Relaxed structures: Cmcm Sr3Sn2O7(100) on Fd-3m ZnGa2O4(100)

1 cell of Sr3Sn2O7(100) on 1 of ZnGa2O4(100), with [010] along [011]; the film is strained by +3.1% and +1.6% in the plane and −1.4% along its normal. The learned potential PET-MAD placed the film on the substrate, for up to three pairs of terminations. DFT then relaxed up to 6 Å on each side of the interface, with the rest of the substrate held and the rest of the film rigid, and the same atoms of each slab alone.

The interface (18 Ga, 64 O, 8 Sn, 12 Sr and 9 Zn atoms), relaxed in r2SCAN+rVV10:
111
Lattice="5.8848 0 0 0 5.8848 0 0 0 51.84" pbc="T T F"
O 1.43 2.676 6.649
O 4.224 3.878 6.668
Ga 5.842 3.439 7.011
Zn 2.922 2.997 7.704
O 5.827 1.24 8.806
O 0.058 4.543 8.757
O 2.95 1.308 8.93
Ga 1.42 0.058 9.009
O 2.896 4.616 9.012
Ga 4.431 5.833 8.954
Zn 0.006 2.873 9.935
O 1.605 0.027 10.942
O 4.272 5.873 10.914
Ga 2.963 1.48 10.967
Ga 2.927 4.418 10.985
O 1.61 2.937 11.064
O 4.279 2.945 11.061
Zn 5.872 0.001 12.05
O 2.942 1.605 12.962
O 2.942 4.279 12.962
Ga 1.471 2.942 13.057
Ga 4.414 2.942 13.057
O 0 1.605 13.152
O 0 4.279 13.152
Zn 2.942 0 14.097
O 1.337 2.942 15.043
O 4.548 2.942 15.043
Ga 0 1.471 15.137
Ga 0 4.414 15.137
O 1.337 0 15.232
O 4.548 0 15.232
Zn 2.942 2.942 16.178
O 0 1.337 17.123
O 0 4.548 17.123
Ga 1.471 0 17.218
Ga 4.414 0 17.218
O 2.942 1.337 17.313
O 2.942 4.548 17.313
Zn 0 2.942 18.258
O 1.605 0 19.204
O 4.279 0 19.204
Ga 2.942 1.471 19.299
Ga 2.942 4.414 19.299
O 1.605 2.942 19.394
O 4.279 2.942 19.394
Zn 0.001 0.002 20.305
O 2.945 1.594 21.304
O 2.948 4.291 21.303
O 0.027 1.614 21.403
Ga 1.496 2.949 21.388
Ga 4.411 2.936 21.357
O 0.013 4.274 21.402
Zn 2.982 5.882 22.543
Ga 0.003 1.441 23.331
O 4.601 2.939 23.33
Ga 5.846 4.455 23.327
O 1.273 2.952 23.383
O 4.659 0.025 23.509
O 1.288 5.864 23.675
Zn 3.076 2.94 24.566
O 3.076 4.471 25.61
Ga 1.927 5.828 25.569
O 2.714 1.522 25.692
O 0.955 5.606 27.098
O 5.054 2.641 27.206
Sr 4.46 0.154 27.255
Sr 1.592 3.007 27.369
O 2.876 1.479 28.881
O 3.185 4.474 28.856
Sn 4.564 2.844 29.113
Sn 1.559 5.777 29.18
O 5.869 1.183 29.499
O 0.29 4.164 29.49
O 4.125 2.874 31.101
Sr 4.545 5.655 31.139
O 2.035 5.824 31.148
Sr 1.593 2.716 31.151
O 0.13 1.326 32.837
O 0.127 4.268 32.822
Sn 4.535 2.791 33.122
Sn 1.607 5.739 33.122
O 3.067 4.262 33.345
O 3.074 1.32 33.373
Sr 1.519 2.8 34.881
Sr 4.622 5.722 34.881
O 4.871 2.817 35.123
O 1.271 5.721 35.122
O 1.93 2.81 37.245
O 4.21 5.728 37.245
Sr 4.459 2.803 37.486
Sr 1.683 5.725 37.486
O 0.129 1.324 38.999
O 0.127 4.266 39.017
Sn 1.591 2.792 39.245
Sn 4.55 5.74 39.245
O 3.069 1.323 39.532
O 3.072 4.265 39.546
O 1.187 2.666 41.237
Sr 4.525 2.782 41.226
Sr 1.616 5.776 41.224
O 4.955 5.843 41.237
O 3.042 4.289 42.851
O 3.102 1.349 43.013
Sn 1.583 2.778 43.231
Sn 4.558 5.74 43.231
O 0.097 4.227 43.344
O 0.156 1.289 43.569
Sr 4.41 2.909 44.935
Sr 1.732 5.578 44.941
O 1.942 3.001 45.197
O 4.195 5.531 45.197

The strained slab of Cmcm Sr3Sn2O7(100) alone (28 O, 8 Sn and 12 Sr atoms), relaxed in r2SCAN+rVV10:
48
Lattice="5.8848 0 0 0 5.8848 0 0 0 32" pbc="T T F"
O 4.931 2.936 6.986
O 1.245 5.871 6.986
Sr 1.485 2.552 7.206
Sr 4.694 5.492 7.205
O 3.308 1.088 8.709
O 2.868 4.03 8.722
Sn 4.547 2.76 8.953
Sn 1.629 5.704 8.953
O 0.338 1.502 9.259
O 5.839 4.443 9.265
O 4.144 2.706 10.949
O 2.032 5.676 10.948
Sr 1.607 2.906 10.967
Sr 4.57 5.846 10.968
O 0.144 4.283 12.643
O 0.147 1.341 12.659
Sn 4.552 2.806 12.944
Sn 1.624 5.754 12.944
O 3.091 1.335 13.195
O 3.085 4.277 13.167
Sr 1.536 2.815 14.703
Sr 4.64 5.737 14.703
O 4.889 2.832 14.945
O 1.289 5.736 14.944
O 1.948 2.825 17.067
O 4.227 5.743 17.067
Sr 4.476 2.818 17.308
Sr 1.701 5.74 17.308
O 0.146 1.339 18.821
O 0.145 4.281 18.839
Sn 1.609 2.807 19.067
Sn 4.567 5.755 19.067
O 3.087 1.337 19.354
O 3.089 4.28 19.368
Sr 4.542 2.797 21.048
Sr 1.634 5.79 21.046
O 1.204 2.68 21.059
O 4.973 5.858 21.059
O 3.06 4.304 22.673
O 3.12 1.364 22.835
Sn 1.601 2.793 23.053
Sn 4.576 5.755 23.053
O 0.115 4.242 23.166
O 0.173 1.304 23.391
Sr 4.428 2.924 24.757
Sr 1.749 5.593 24.763
O 1.959 3.016 25.019
O 4.212 5.546 25.019

The interface (18 Ga, 64 O, 8 Sn, 12 Sr and 9 Zn atoms), relaxed in r2SCAN+rVV10:
111
Lattice="5.8848 0 0 0 5.8848 0 0 0 53.76" pbc="T T F"
O 1.332 3.342 7.436
O 4.409 5.254 7.824
Ga 5.814 4.226 7.907
Zn 2.412 2.984 8.903
Ga 4.343 5.882 9.625
O 5.83 1.241 9.753
O 2.846 1.336 9.842
O 0.041 4.487 9.84
O 2.821 4.586 9.979
Ga 1.335 0.024 10.069
Zn 5.871 2.815 10.906
O 4.246 0.009 11.785
O 1.597 0.03 11.947
Ga 2.969 1.47 11.937
Ga 2.954 4.426 11.937
O 1.618 2.926 12.021
O 4.271 2.94 12.021
Zn 5.804 0 12.982
O 2.942 1.605 13.916
O 2.942 4.279 13.916
Ga 1.471 2.942 14.011
Ga 4.414 2.942 14.011
O 0 1.605 14.106
O 0 4.279 14.106
Zn 2.942 0 15.051
O 1.337 2.942 15.997
O 4.548 2.942 15.997
Ga 0 1.471 16.092
Ga 0 4.414 16.092
O 1.337 0 16.187
O 4.548 0 16.187
Zn 2.942 2.942 17.132
O 0 1.337 18.077
O 0 4.548 18.077
Ga 1.471 0 18.172
Ga 4.414 0 18.172
O 2.942 1.337 18.267
O 2.942 4.548 18.267
Zn 0 2.942 19.213
O 1.605 0 20.158
O 4.279 0 20.158
Ga 2.942 1.471 20.253
O 1.605 2.942 20.348
O 4.279 2.942 20.348
Ga 2.942 4.414 20.253
Zn 5.882 5.808 21.276
O 2.959 1.598 22.244
O 5.854 1.6 22.296
Ga 1.472 2.942 22.317
Ga 4.409 2.97 22.324
O 2.943 4.283 22.253
O 0.002 4.251 22.473
Zn 3.004 5.864 23.446
Ga 5.843 1.335 24.163
O 1.326 2.81 24.245
O 4.569 2.846 24.379
O 1.328 0.069 24.53
O 4.63 5.827 24.536
Ga 0.036 4.347 24.573
Zn 2.931 2.432 25.321
O 0.668 4.263 26.354
Ga 1.304 0.048 26.602
O 2.611 1.279 26.735
O 0.476 0.493 28.218
O 4.212 3.481 28.309
Sr 0.837 3.045 28.42
Sr 3.963 0.177 28.486
O 2.526 1.626 30.031
O 2.166 4.605 29.982
Sn 3.837 3.282 30.234
Sn 0.916 0.33 30.291
O 5.469 1.93 30.527
O 5.19 4.929 30.598
O 3.448 3.237 32.229
Sr 0.894 3.392 32.239
O 1.346 0.314 32.268
Sr 3.871 0.461 32.264
O 5.332 4.793 33.942
O 5.335 1.851 33.957
Sn 0.927 0.38 34.242
Sn 3.855 3.317 34.243
O 2.394 1.845 34.493
O 2.387 4.787 34.465
Sr 3.943 0.362 36.001
Sr 0.839 3.325 36.001
O 0.592 0.361 36.242
O 4.191 3.342 36.243
O 3.53 0.368 38.365
O 1.251 3.336 38.365
Sr 1.003 0.366 38.607
Sr 3.779 3.328 38.606
O 5.334 1.849 40.119
O 5.332 4.792 40.137
Sn 3.87 0.381 40.365
Sn 0.911 3.317 40.365
O 2.389 1.848 40.652
O 2.392 4.79 40.666
Sr 0.936 0.416 42.345
Sr 3.845 3.307 42.346
O 4.275 0.483 42.357
O 0.507 3.191 42.357
O 2.363 4.814 43.971
O 2.422 1.875 44.133
Sn 3.878 0.38 44.351
Sn 0.904 3.304 44.352
O 5.302 4.752 44.465
O 5.361 1.814 44.689
Sr 1.052 0.218 46.061
Sr 3.73 3.434 46.055
O 3.515 0.171 46.318
O 1.262 3.526 46.317
